Relaxed crystal structures

CaMg3(CO3)4 (R32), relaxed in PBE:
{"group": "R32", "cell": {"a": 9.601, "c": 7.92}, "sites": [["Ca", "3a", 0, 0, 0], ["Mg", "9d", 0.5422, 0, 0], ["C", "3b", 0, 0, 0.5], ["C", "9e", 0.4568, 0, 0.5], ["O", "9e", 0.5921, 0, 0.5], ["O", "9e", 0.8652, 0, 0.5], ["O", "18f", 0.0089, 0.2073, 0.1822]]}

MgCrO4 (P3121), relaxed in PBE:
{"group": "P3_121", "cell": {"a": 5.664, "c": 12.637}, "sites": [["Mg", "3a", 0.4911, 0, "1/3"], ["Cr", "3b", 0.4909, 0, "5/6"], ["O", "6c", 0.4282, 0.2519, 0.4188], ["O", "6c", 0.4266, 0.209, 0.9019]]}

MgMoO4 (C2/m), relaxed in PBE:
{"group": "C2/m", "cell": {"a": 11.116, "b": 6.242, "c": 7.038, "beta": 103.79}, "sites": [["Mg", "4i", 0.1121, 0, 0.191], ["Mo", "4i", 0.803, 0, 0.2614], ["O", "4i", 0.9235, 0, 0.1246], ["O", "4i", 0.1298, 0, 0.487], ["O", "8j", 0.2098, 0.2698, 0.202]]}

MgWO4 (C2/m), relaxed in PBE:
{"group": "C2/m", "cell": {"a": 11.145, "b": 6.258, "c": 7.064, "beta": 103.99}, "sites": [["Mg", "4i", 0.1122, 0, 0.1922], ["W", "4i", 0.8026, 0, 0.2605], ["O", "4i", 0.9239, 0, 0.1256], ["O", "4i", 0.1304, 0, 0.4859], ["O", "8j", 0.2088, 0.2686, 0.2002]]}
